Relaxed structures from a DFT study of an adlayer of CO on Mo(111)

They can include metastable forms and reference structures, such as a clean host or a free molecule. Learned potentials proposed many of the starting structures, and made any amorphous part.

A slab (C7Mo84O7), relaxed in rev-vdW-DF2 with the first 42 atoms held:
98
Lattice="11.7814 0 0 -5.8907 10.203 0 0 0 27.5" pbc="T T F"
Mo 9.257 0.486 6
Mo 1.683 1.943 6
Mo 5.891 3.401 6
Mo -1.683 4.859 6
Mo 2.525 6.316 6
Mo 6.732 7.774 6
Mo -0.841 9.231 6
Mo 6.732 0.972 6.909
Mo -0.841 2.429 6.909
Mo 3.366 3.887 6.909
Mo 7.574 5.344 6.909
Mo 0 6.802 6.909
Mo 4.208 8.26 6.909
Mo -3.366 9.717 6.909
Mo 0 0 7.818
Mo 4.208 1.458 7.818
Mo 8.415 2.915 7.818
Mo 0.842 4.373 7.818
Mo 5.049 5.83 7.818
Mo -2.525 7.288 7.818
Mo 1.683 8.745 7.818
Mo 9.257 0.486 8.727
Mo 1.683 1.943 8.727
Mo 5.891 3.401 8.727
Mo -1.683 4.859 8.727
Mo 2.525 6.316 8.727
Mo 6.732 7.774 8.727
Mo -0.841 9.231 8.727
Mo 6.732 0.972 9.636
Mo -0.841 2.429 9.636
Mo 3.366 3.887 9.636
Mo 7.574 5.344 9.636
Mo 0 6.802 9.636
Mo 4.208 8.26 9.636
Mo -3.366 9.717 9.636
Mo 0 0 10.545
Mo 4.208 1.458 10.545
Mo 8.415 2.915 10.545
Mo 0.842 4.373 10.545
Mo 5.049 5.83 10.545
Mo -2.525 7.288 10.545
Mo 1.683 8.745 10.545
Mo 9.259 0.479 11.472
Mo 1.692 1.947 11.477
Mo 5.889 3.394 11.474
Mo -1.677 4.853 11.478
Mo 2.522 6.31 11.475
Mo 6.737 7.764 11.467
Mo -0.841 9.223 11.473
Mo 6.731 0.963 12.342
Mo 7.573 5.333 12.34
Mo 4.207 8.255 12.334
Mo -0.85 2.428 12.362
Mo 3.377 3.887 12.363
Mo 0.008 6.801 12.367
Mo -3.378 9.716 12.352
Mo 4.225 1.435 13.339
Mo 8.421 2.878 13.299
Mo 0.853 4.356 13.346
Mo 5.037 5.83 13.309
Mo -2.527 7.263 13.336
Mo 1.702 8.723 13.315
Mo 5.887 10.168 13.293
Mo 9.219 0.503 14.216
Mo 1.666 1.986 14.197
Mo 5.892 3.44 14.203
Mo -1.711 4.878 14.212
Mo 2.538 6.354 14.205
Mo 6.703 7.774 14.17
Mo -0.86 9.252 14.185
Mo 6.765 0.945 15.008
Mo -0.846 2.33 15.004
Mo 3.417 3.853 15.019
Mo 7.544 5.288 14.989
Mo 0.019 6.777 15.017
Mo -3.389 9.688 14.996
Mo 4.197 8.31 15.067
Mo 0.086 0.108 15.922
Mo 4.115 1.471 15.915
Mo 0.817 4.444 15.9
Mo -2.553 7.351 15.902
Mo 8.399 3.115 16.027
Mo 4.964 6.021 16.034
Mo 1.474 8.879 16.052
C -1.248 3.861 16.407
C 2.169 0.978 16.549
C 6.315 2.241 16.517
C 2.809 5.26 16.466
C 7.124 6.702 16.457
C -0.684 8.184 16.484
C 3.59 9.269 16.704
O 1.242 1.014 17.434
O -2.063 3.996 17.403
O 3.353 5.916 17.422
O 6.324 6.925 17.425
O -0.095 8.827 17.429
O 6.737 2.947 17.467
O 2.896 9.618 17.655

A slab (C7Mo84O7), relaxed in rev-vdW-DF2 with the first 42 atoms held:
98
Lattice="11.7814 0 0 -5.8907 10.203 0 0 0 27.5" pbc="T T F"
Mo 9.257 0.486 6
Mo 1.683 1.943 6
Mo 5.891 3.401 6
Mo -1.683 4.859 6
Mo 2.525 6.316 6
Mo 6.732 7.774 6
Mo -0.841 9.231 6
Mo 6.732 0.972 6.909
Mo -0.841 2.429 6.909
Mo 3.366 3.887 6.909
Mo 7.574 5.344 6.909
Mo 0 6.802 6.909
Mo 4.208 8.26 6.909
Mo -3.366 9.717 6.909
Mo 0 0 7.818
Mo 4.208 1.458 7.818
Mo 8.415 2.915 7.818
Mo 0.842 4.373 7.818
Mo 5.049 5.83 7.818
Mo -2.525 7.288 7.818
Mo 1.683 8.745 7.818
Mo 9.257 0.486 8.727
Mo 1.683 1.943 8.727
Mo 5.891 3.401 8.727
Mo -1.683 4.859 8.727
Mo 2.525 6.316 8.727
Mo 6.732 7.774 8.727
Mo -0.841 9.231 8.727
Mo 6.732 0.972 9.636
Mo -0.841 2.429 9.636
Mo 3.366 3.887 9.636
Mo 7.574 5.344 9.636
Mo 0 6.802 9.636
Mo 4.208 8.26 9.636
Mo -3.366 9.717 9.636
Mo 0 0 10.545
Mo 4.208 1.458 10.545
Mo 8.415 2.915 10.545
Mo 0.842 4.373 10.545
Mo 5.049 5.83 10.545
Mo -2.525 7.288 10.545
Mo 1.683 8.745 10.545
Mo 9.263 0.485 11.469
Mo 1.687 1.946 11.471
Mo 5.899 3.406 11.477
Mo -1.686 4.864 11.477
Mo 2.537 6.319 11.462
Mo 6.737 7.784 11.474
Mo -0.84 9.236 11.478
Mo 6.747 0.96 12.328
Mo 7.578 5.352 12.34
Mo 0.007 6.803 12.337
Mo -0.85 2.438 12.363
Mo 3.366 3.881 12.357
Mo 4.208 8.27 12.351
Mo -3.364 9.714 12.379
Mo 0 0.024 13.341
Mo 4.252 1.473 13.312
Mo 8.416 2.905 13.312
Mo 0.851 4.414 13.28
Mo 5.061 5.832 13.338
Mo -2.502 7.314 13.313
Mo 1.671 8.742 13.312
Mo 9.228 0.49 14.203
Mo 1.646 1.932 14.204
Mo 5.898 3.351 14.185
Mo -1.722 4.87 14.211
Mo 2.512 6.296 14.157
Mo 6.71 7.754 14.213
Mo -0.858 9.197 14.217
Mo -0.813 2.557 15.015
Mo 3.346 3.912 15.015
Mo 7.619 5.345 14.987
Mo 4.179 8.265 15.003
Mo -3.298 9.801 15.019
Mo 6.719 0.881 15.085
Mo -0.017 6.797 15.064
Mo 0.846 4.298 15.917
Mo 4.986 5.798 15.908
Mo 1.756 8.56 15.94
Mo 5.808 10.151 15.871
Mo 4.01 1.55 15.953
Mo 8.311 2.724 16.035
Mo -2.758 7.231 16.04
C -4.51 8.63 16.345
C 9.994 1.244 16.369
C 6.678 4.293 16.478
C 2.406 2.696 16.637
C 3.356 6.973 16.557
C -0.943 6.067 16.682
C 5.805 0.535 16.819
O 9.215 1.409 17.395
O 6.864 3.5 17.448
O 2.461 7.231 17.432
O -4.195 7.888 17.37
O 1.544 3.085 17.489
O -1.742 5.987 17.617
O 5.093 0.597 17.802

A slab (C9Mo84O9), relaxed in rev-vdW-DF2 with the first 42 atoms held:
102
Lattice="11.7814 0 0 -5.8907 10.203 0 0 0 27.5" pbc="T T F"
Mo 9.257 0.486 6
Mo 1.683 1.943 6
Mo 5.891 3.401 6
Mo -1.683 4.859 6
Mo 2.525 6.316 6
Mo 6.732 7.774 6
Mo -0.841 9.231 6
Mo 6.732 0.972 6.909
Mo -0.841 2.429 6.909
Mo 3.366 3.887 6.909
Mo 7.574 5.344 6.909
Mo 0 6.802 6.909
Mo 4.208 8.26 6.909
Mo -3.366 9.717 6.909
Mo 0 0 7.818
Mo 4.208 1.458 7.818
Mo 8.415 2.915 7.818
Mo 0.842 4.373 7.818
Mo 5.049 5.83 7.818
Mo -2.525 7.288 7.818
Mo 1.683 8.745 7.818
Mo 9.257 0.486 8.727
Mo 1.683 1.943 8.727
Mo 5.891 3.401 8.727
Mo -1.683 4.859 8.727
Mo 2.525 6.316 8.727
Mo 6.732 7.774 8.727
Mo -0.841 9.231 8.727
Mo 6.732 0.972 9.636
Mo -0.841 2.429 9.636
Mo 3.366 3.887 9.636
Mo 7.574 5.344 9.636
Mo 0 6.802 9.636
Mo 4.208 8.26 9.636
Mo -3.366 9.717 9.636
Mo 0 0 10.545
Mo 4.208 1.458 10.545
Mo 8.415 2.915 10.545
Mo 0.842 4.373 10.545
Mo 5.049 5.83 10.545
Mo -2.525 7.288 10.545
Mo 1.683 8.745 10.545
Mo 9.257 0.476 11.469
Mo 1.694 1.941 11.473
Mo 5.888 3.399 11.47
Mo -1.677 4.857 11.481
Mo 2.527 6.31 11.477
Mo 6.736 7.764 11.468
Mo -0.839 9.213 11.464
Mo 6.726 0.96 12.332
Mo -0.846 2.429 12.347
Mo 4.21 8.251 12.34
Mo -3.37 9.71 12.333
Mo 3.369 3.892 12.359
Mo 7.571 5.34 12.357
Mo 0.008 6.806 12.378
Mo 4.221 1.432 13.299
Mo 8.422 2.874 13.283
Mo 0.865 4.337 13.301
Mo 5.039 5.82 13.318
Mo -2.522 7.265 13.34
Mo 1.688 8.72 13.315
Mo 5.881 10.181 13.298
Mo 9.224 0.501 14.194
Mo 1.676 1.992 14.186
Mo 5.873 3.433 14.186
Mo -1.691 4.878 14.198
Mo 2.529 6.332 14.203
Mo 6.701 7.773 14.183
Mo -0.867 9.272 14.194
Mo 6.752 0.982 14.976
Mo -0.853 2.366 15.001
Mo 7.585 5.229 15.007
Mo -3.404 9.723 14.966
Mo 3.404 3.855 15.056
Mo 0.026 6.75 15.051
Mo 4.188 8.317 15.062
Mo 0.049 0.105 15.926
Mo -2.581 7.392 15.876
Mo 8.376 3.06 16.015
Mo 0.796 4.468 16.03
Mo 5.026 6.05 16.01
Mo 1.468 8.937 16.035
Mo 4.165 1.515 16.055
C 7.123 6.796 16.364
C -0.681 8.292 16.351
C 2.831 5.258 16.487
C 2.196 0.801 16.621
C 6.248 2.187 16.598
C -1.2 3.71 16.582
C 3.587 9.365 16.654
O 3.419 5.922 17.403
O 6.342 6.969 17.38
O -0.124 8.89 17.363
O 1.263 0.882 17.482
O 6.836 2.833 17.506
O -2.074 3.813 17.497
C 0.372 5.631 17.62
O 2.891 9.746 17.596
C 3.811 2.674 17.663
O 0.178 6.175 18.622
O 3.662 3.206 18.678

A slab (C9Mo84O9), relaxed in rev-vdW-DF2 with the first 42 atoms held:
102
Lattice="11.7814 0 0 -5.8907 10.203 0 0 0 27.5" pbc="T T F"
Mo 9.257 0.486 6
Mo 1.683 1.943 6
Mo 5.891 3.401 6
Mo -1.683 4.859 6
Mo 2.525 6.316 6
Mo 6.732 7.774 6
Mo -0.841 9.231 6
Mo 6.732 0.972 6.909
Mo -0.841 2.429 6.909
Mo 3.366 3.887 6.909
Mo 7.574 5.344 6.909
Mo 0 6.802 6.909
Mo 4.208 8.26 6.909
Mo -3.366 9.717 6.909
Mo 0 0 7.818
Mo 4.208 1.458 7.818
Mo 8.415 2.915 7.818
Mo 0.842 4.373 7.818
Mo 5.049 5.83 7.818
Mo -2.525 7.288 7.818
Mo 1.683 8.745 7.818
Mo 9.257 0.486 8.727
Mo 1.683 1.943 8.727
Mo 5.891 3.401 8.727
Mo -1.683 4.859 8.727
Mo 2.525 6.316 8.727
Mo 6.732 7.774 8.727
Mo -0.841 9.231 8.727
Mo 6.732 0.972 9.636
Mo -0.841 2.429 9.636
Mo 3.366 3.887 9.636
Mo 7.574 5.344 9.636
Mo 0 6.802 9.636
Mo 4.208 8.26 9.636
Mo -3.366 9.717 9.636
Mo 0 0 10.545
Mo 4.208 1.458 10.545
Mo 8.415 2.915 10.545
Mo 0.842 4.373 10.545
Mo 5.049 5.83 10.545
Mo -2.525 7.288 10.545
Mo 1.683 8.745 10.545
Mo 9.261 0.478 11.47
Mo 1.682 1.932 11.474
Mo 5.896 3.396 11.465
Mo -1.676 4.862 11.48
Mo 2.523 6.31 11.471
Mo 6.74 7.76 11.469
Mo -0.843 9.223 11.471
Mo 6.729 0.964 12.338
Mo 3.363 3.88 12.34
Mo 4.207 8.251 12.335
Mo -3.362 9.712 12.348
Mo -0.849 2.434 12.359
Mo 7.572 5.343 12.361
Mo 0.003 6.804 12.368
Mo 4.217 1.441 13.302
Mo 8.429 2.883 13.304
Mo 0.854 4.338 13.301
Mo 5.047 5.797 13.294
Mo 1.673 8.734 13.309
Mo 5.892 10.161 13.293
Mo -2.514 7.277 13.354
Mo 9.244 0.483 14.169
Mo 1.651 1.964 14.195
Mo 5.857 3.424 14.19
Mo -1.674 4.893 14.206
Mo 2.507 6.336 14.188
Mo 6.69 7.809 14.204
Mo -0.834 9.284 14.196
Mo 6.725 1.006 15.038
Mo -0.84 2.364 15.037
Mo 3.39 3.853 14.997
Mo 7.554 5.262 14.996
Mo 0.039 6.797 15.049
Mo 4.169 8.211 14.989
Mo -3.361 9.715 14.997
Mo 8.433 3.04 15.909
Mo -2.593 7.388 15.891
Mo 11.741 0.059 16.04
Mo 4.071 1.617 16.033
Mo 0.791 4.479 16.032
Mo 5.03 6.012 16.006
Mo 1.567 8.942 16.023
C 7.136 6.778 16.415
C -0.605 8.276 16.403
C -1.249 3.893 16.452
C 1.938 0.746 16.6
C 6.175 2.149 16.609
C 2.871 5.123 16.564
C 3.784 9.53 16.555
O -2.16 3.96 17.367
O 6.34 6.895 17.418
O -0.084 8.915 17.385
O 2.565 1.405 17.488
O 3.481 5.767 17.468
O 2.923 9.707 17.472
C -0.462 1.196 17.647
O 5.456 2.484 17.56
C 0.468 5.675 17.622
O 0.341 6.23 18.628
O -0.66 1.721 18.657

A slab (C9Mo84O9), relaxed in rev-vdW-DF2 with the first 42 atoms held:
102
Lattice="11.7814 0 0 -5.8907 10.203 0 0 0 27.5" pbc="T T F"
Mo 9.257 0.486 6
Mo 1.683 1.943 6
Mo 5.891 3.401 6
Mo -1.683 4.859 6
Mo 2.525 6.316 6
Mo 6.732 7.774 6
Mo -0.841 9.231 6
Mo 6.732 0.972 6.909
Mo -0.841 2.429 6.909
Mo 3.366 3.887 6.909
Mo 7.574 5.344 6.909
Mo 0 6.802 6.909
Mo 4.208 8.26 6.909
Mo -3.366 9.717 6.909
Mo 0 0 7.818
Mo 4.208 1.458 7.818
Mo 8.415 2.915 7.818
Mo 0.842 4.373 7.818
Mo 5.049 5.83 7.818
Mo -2.525 7.288 7.818
Mo 1.683 8.745 7.818
Mo 9.257 0.486 8.727
Mo 1.683 1.943 8.727
Mo 5.891 3.401 8.727
Mo -1.683 4.859 8.727
Mo 2.525 6.316 8.727
Mo 6.732 7.774 8.727
Mo -0.841 9.231 8.727
Mo 6.732 0.972 9.636
Mo -0.841 2.429 9.636
Mo 3.366 3.887 9.636
Mo 7.574 5.344 9.636
Mo 0 6.802 9.636
Mo 4.208 8.26 9.636
Mo -3.366 9.717 9.636
Mo 0 0 10.545
Mo 4.208 1.458 10.545
Mo 8.415 2.915 10.545
Mo 0.842 4.373 10.545
Mo 5.049 5.83 10.545
Mo -2.525 7.288 10.545
Mo 1.683 8.745 10.545
Mo 9.261 0.48 11.477
Mo 1.681 1.934 11.473
Mo 5.897 3.396 11.469
Mo -1.673 4.856 11.482
Mo 2.526 6.312 11.472
Mo 6.738 7.762 11.468
Mo -0.841 9.223 11.466
Mo 6.723 0.964 12.335
Mo 3.369 3.879 12.346
Mo 4.203 8.254 12.336
Mo -3.366 9.712 12.338
Mo -0.854 2.436 12.368
Mo 7.577 5.342 12.35
Mo 0.007 6.802 12.367
Mo 4.224 1.445 13.301
Mo 8.427 2.878 13.314
Mo 0.862 4.337 13.302
Mo 5.056 5.801 13.292
Mo -2.508 7.272 13.343
Mo 1.679 8.741 13.313
Mo 5.886 10.168 13.299
Mo 9.226 0.498 14.191
Mo 1.644 1.976 14.189
Mo 5.892 3.434 14.195
Mo -1.668 4.887 14.205
Mo 2.522 6.331 14.188
Mo 6.693 7.817 14.188
Mo -0.839 9.255 14.172
Mo 3.422 3.841 15.005
Mo 7.572 5.289 14.986
Mo 4.174 8.215 14.988
Mo -3.363 9.713 14.979
Mo 6.704 1.015 15.059
Mo -0.842 2.374 15.055
Mo 0.047 6.793 15.05
Mo 4.089 1.494 15.921
Mo -2.585 7.394 15.892
Mo 8.435 3.163 16.031
Mo 0.838 4.485 16.022
Mo 5.035 6.008 16.006
Mo 1.558 8.941 16.023
Mo -0.025 0.071 16.05
C 7.146 6.777 16.424
C -0.613 8.287 16.39
C -1.197 3.92 16.466
C 1.955 0.74 16.611
C 2.9 5.115 16.57
C 3.789 9.52 16.56
C 6.513 2.193 16.666
O -2.069 4.059 17.404
O 6.345 6.902 17.418
O -0.098 8.93 17.376
O 2.641 1.382 17.469
O 3.506 5.766 17.475
O 2.926 9.691 17.474
O 6.833 2.917 17.608
C 0.529 5.699 17.601
C -0.475 1.203 17.654
O 0.419 6.266 18.603
O -0.696 1.721 18.663

A slab (C11Mo84O11), relaxed in rev-vdW-DF2 with the first 42 atoms held:
106
Lattice="11.7814 0 0 -5.8907 10.203 0 0 0 27.5" pbc="T T F"
Mo 9.257 0.486 6
Mo 1.683 1.943 6
Mo 5.891 3.401 6
Mo -1.683 4.859 6
Mo 2.525 6.316 6
Mo 6.732 7.774 6
Mo -0.841 9.231 6
Mo 6.732 0.972 6.909
Mo -0.841 2.429 6.909
Mo 3.366 3.887 6.909
Mo 7.574 5.344 6.909
Mo 0 6.802 6.909
Mo 4.208 8.26 6.909
Mo -3.366 9.717 6.909
Mo 0 0 7.818
Mo 4.208 1.458 7.818
Mo 8.415 2.915 7.818
Mo 0.842 4.373 7.818
Mo 5.049 5.83 7.818
Mo -2.525 7.288 7.818
Mo 1.683 8.745 7.818
Mo 9.257 0.486 8.727
Mo 1.683 1.943 8.727
Mo 5.891 3.401 8.727
Mo -1.683 4.859 8.727
Mo 2.525 6.316 8.727
Mo 6.732 7.774 8.727
Mo -0.841 9.231 8.727
Mo 6.732 0.972 9.636
Mo -0.841 2.429 9.636
Mo 3.366 3.887 9.636
Mo 7.574 5.344 9.636
Mo 0 6.802 9.636
Mo 4.208 8.26 9.636
Mo -3.366 9.717 9.636
Mo 0 0 10.545
Mo 4.208 1.458 10.545
Mo 8.415 2.915 10.545
Mo 0.842 4.373 10.545
Mo 5.049 5.83 10.545
Mo -2.525 7.288 10.545
Mo 1.683 8.745 10.545
Mo 9.255 0.473 11.461
Mo 1.693 1.933 11.461
Mo 5.895 3.395 11.463
Mo -1.678 4.856 11.472
Mo 2.524 6.318 11.474
Mo 6.743 7.765 11.473
Mo -0.835 9.214 11.48
Mo 6.723 0.954 12.346
Mo -0.843 2.433 12.317
Mo 3.364 3.892 12.353
Mo 7.571 5.343 12.358
Mo 0 6.809 12.373
Mo 4.216 8.251 12.355
Mo -3.367 9.72 12.358
Mo 4.221 1.428 13.288
Mo 8.418 2.887 13.278
Mo 0.86 4.345 13.277
Mo 5.061 5.804 13.291
Mo -2.522 7.274 13.303
Mo 1.689 8.729 13.347
Mo 5.899 10.18 13.286
Mo 9.255 0.513 14.177
Mo 1.673 1.986 14.172
Mo 5.872 3.421 14.177
Mo -1.705 4.912 14.196
Mo 2.515 6.343 14.2
Mo 6.754 7.788 14.235
Mo -0.903 9.24 14.254
Mo -0.862 2.429 14.932
Mo 6.747 0.991 14.988
Mo 3.395 3.877 15.029
Mo 7.578 5.244 15.01
Mo 0.004 6.728 15.038
Mo 4.256 8.225 14.985
Mo -3.435 9.778 15.008
Mo -0.108 0.254 15.996
Mo 4.171 1.585 16.034
Mo 8.355 3.059 15.997
Mo 0.809 4.463 16.028
Mo 4.969 6.004 15.985
Mo 1.676 8.938 15.966
Mo -2.61 7.42 16.155
C -0.606 8.181 16.426
C 3.689 9.678 16.392
C 2.052 1.035 16.455
C 2.799 5.287 16.474
C 7.117 6.77 16.472
C 6.209 2.198 16.614
C -1.177 3.647 16.59
O 0.174 8.701 17.331
O 10.07 0.137 17.377
O 1.196 1.218 17.381
O 3.389 5.938 17.4
O 6.261 6.821 17.423
O 6.841 2.82 17.512
O -2.042 3.659 17.51
C -2.964 8.779 17.588
C 3.846 2.743 17.653
C 0.514 5.573 17.683
C -2.48 6.443 17.956
O -3.082 9.373 18.575
O 3.725 3.278 18.669
O 0.477 6.117 18.7
O -2.537 6.037 19.026

A slab (C11Mo84O11), relaxed in rev-vdW-DF2 with the first 42 atoms held:
106
Lattice="11.7814 0 0 -5.8907 10.203 0 0 0 27.5" pbc="T T F"
Mo 9.257 0.486 6
Mo 1.683 1.943 6
Mo 5.891 3.401 6
Mo -1.683 4.859 6
Mo 2.525 6.316 6
Mo 6.732 7.774 6
Mo -0.841 9.231 6
Mo 6.732 0.972 6.909
Mo -0.841 2.429 6.909
Mo 3.366 3.887 6.909
Mo 7.574 5.344 6.909
Mo 0 6.802 6.909
Mo 4.208 8.26 6.909
Mo -3.366 9.717 6.909
Mo 0 0 7.818
Mo 4.208 1.458 7.818
Mo 8.415 2.915 7.818
Mo 0.842 4.373 7.818
Mo 5.049 5.83 7.818
Mo -2.525 7.288 7.818
Mo 1.683 8.745 7.818
Mo 9.257 0.486 8.727
Mo 1.683 1.943 8.727
Mo 5.891 3.401 8.727
Mo -1.683 4.859 8.727
Mo 2.525 6.316 8.727
Mo 6.732 7.774 8.727
Mo -0.841 9.231 8.727
Mo 6.732 0.972 9.636
Mo -0.841 2.429 9.636
Mo 3.366 3.887 9.636
Mo 7.574 5.344 9.636
Mo 0 6.802 9.636
Mo 4.208 8.26 9.636
Mo -3.366 9.717 9.636
Mo 0 0 10.545
Mo 4.208 1.458 10.545
Mo 8.415 2.915 10.545
Mo 0.842 4.373 10.545
Mo 5.049 5.83 10.545
Mo -2.525 7.288 10.545
Mo 1.683 8.745 10.545
Mo 9.258 0.48 11.469
Mo 1.681 1.932 11.464
Mo 5.9 3.396 11.463
Mo -1.682 4.846 11.478
Mo 2.523 6.311 11.466
Mo 6.744 7.759 11.47
Mo -0.841 9.22 11.471
Mo 3.361 3.886 12.323
Mo 4.212 8.257 12.343
Mo 6.721 0.957 12.353
Mo -0.848 2.434 12.353
Mo 7.583 5.345 12.366
Mo -0.008 6.794 12.368
Mo -3.363 9.72 12.356
Mo 4.216 1.436 13.288
Mo 8.42 2.886 13.324
Mo 0.842 4.352 13.286
Mo 5.058 5.813 13.282
Mo -2.508 7.275 13.303
Mo 1.678 8.713 13.298
Mo 5.901 10.152 13.279
Mo 9.236 0.497 14.18
Mo 1.664 1.979 14.177
Mo 5.857 3.418 14.177
Mo -1.687 4.903 14.239
Mo 2.508 6.348 14.175
Mo 6.749 7.816 14.232
Mo -0.879 9.233 14.225
Mo 6.714 0.92 14.997
Mo -0.831 2.357 15.002
Mo 3.384 3.893 14.95
Mo 7.55 5.301 14.998
Mo 4.194 8.212 14.987
Mo -3.361 9.789 15.009
Mo 0.03 6.795 15.056
Mo 8.324 3.046 15.935
Mo -0.052 0.105 16.029
Mo 4.13 1.704 16.002
Mo 0.807 4.489 16.023
Mo 4.986 5.999 15.986
Mo 1.632 8.926 16
Mo -2.59 7.412 16.163
C 6.246 2.376 16.427
C -1.223 3.835 16.409
C 1.931 0.973 16.468
C 7.125 6.772 16.501
C -0.56 8.2 16.524
C 2.856 5.131 16.554
C 3.824 9.573 16.551
O -2.142 3.767 17.333
O 2.509 1.653 17.377
O 5.453 2.618 17.399
O 0.066 8.816 17.443
O 3.479 5.743 17.471
O 6.276 6.799 17.454
O 2.953 9.699 17.468
C -3.024 8.743 17.599
C -0.458 1.193 17.679
C 0.594 5.648 17.658
C -2.422 6.439 17.963
O -3.186 9.322 18.588
O -0.642 1.693 18.701
O 0.605 6.206 18.669
O -2.432 6.046 19.039

A slab (C11Mo84O11), relaxed in rev-vdW-DF2 with the first 42 atoms held:
106
Lattice="11.7814 0 0 -5.8907 10.203 0 0 0 27.5" pbc="T T F"
Mo 9.257 0.486 6
Mo 1.683 1.943 6
Mo 5.891 3.401 6
Mo -1.683 4.859 6
Mo 2.525 6.316 6
Mo 6.732 7.774 6
Mo -0.841 9.231 6
Mo 6.732 0.972 6.909
Mo -0.841 2.429 6.909
Mo 3.366 3.887 6.909
Mo 7.574 5.344 6.909
Mo 0 6.802 6.909
Mo 4.208 8.26 6.909
Mo -3.366 9.717 6.909
Mo 0 0 7.818
Mo 4.208 1.458 7.818
Mo 8.415 2.915 7.818
Mo 0.842 4.373 7.818
Mo 5.049 5.83 7.818
Mo -2.525 7.288 7.818
Mo 1.683 8.745 7.818
Mo 9.257 0.486 8.727
Mo 1.683 1.943 8.727
Mo 5.891 3.401 8.727
Mo -1.683 4.859 8.727
Mo 2.525 6.316 8.727
Mo 6.732 7.774 8.727
Mo -0.841 9.231 8.727
Mo 6.732 0.972 9.636
Mo -0.841 2.429 9.636
Mo 3.366 3.887 9.636
Mo 7.574 5.344 9.636
Mo 0 6.802 9.636
Mo 4.208 8.26 9.636
Mo -3.366 9.717 9.636
Mo 0 0 10.545
Mo 4.208 1.458 10.545
Mo 8.415 2.915 10.545
Mo 0.842 4.373 10.545
Mo 5.049 5.83 10.545
Mo -2.525 7.288 10.545
Mo 1.683 8.745 10.545
Mo 9.26 0.476 11.464
Mo 1.697 1.929 11.472
Mo 5.889 3.392 11.468
Mo -1.677 4.854 11.464
Mo 2.526 6.315 11.467
Mo 6.742 7.77 11.472
Mo -0.837 9.218 11.479
Mo -0.835 2.428 12.33
Mo 7.565 5.334 12.342
Mo 4.208 8.258 12.344
Mo 6.722 0.955 12.358
Mo 3.365 3.891 12.357
Mo 0 6.811 12.357
Mo -3.363 9.721 12.376
Mo 4.211 1.438 13.3
Mo 8.417 2.886 13.278
Mo 0.859 4.332 13.276
Mo 5.065 5.808 13.293
Mo -2.519 7.259 13.294
Mo 1.692 8.733 13.326
Mo -5.866 10.187 13.301
Mo 9.26 0.524 14.173
Mo 1.709 1.988 14.233
Mo 5.851 3.401 14.208
Mo -1.704 4.902 14.176
Mo 2.514 6.348 14.178
Mo 6.717 7.785 14.188
Mo -0.886 9.261 14.24
Mo 6.762 0.958 15
Mo -0.853 2.429 14.959
Mo 3.371 3.96 15.015
Mo 7.563 5.266 14.986
Mo 0.011 6.727 15.007
Mo 4.256 8.251 14.985
Mo -3.405 9.694 15.052
Mo 1.662 8.903 15.94
Mo -0.102 0.241 16.005
Mo 8.374 3.071 15.986
Mo 0.779 4.483 16.04
Mo 4.958 6.021 15.995
Mo -2.601 7.4 16.025
Mo 4.185 1.593 16.165
C -0.618 8.139 16.405
C 3.708 9.663 16.421
C 2.07 1.014 16.471
C 2.76 5.386 16.459
C 7.18 6.627 16.535
C 6.221 2.278 16.569
C -1.203 3.707 16.585
O 0.171 8.646 17.314
O 10.053 0.143 17.398
O 1.206 1.111 17.411
O 3.316 6.071 17.375
O 6.87 2.861 17.486
O -2.083 3.779 17.491
O 6.303 6.726 17.457
C 3.795 2.956 17.581
C -3.2 8.446 17.64
C 0.303 5.553 17.686
C 4.545 0.694 17.973
O 3.671 3.557 18.563
O -3.6 8.877 18.634
O 0.066 6.041 18.703
O 4.752 0.365 19.05
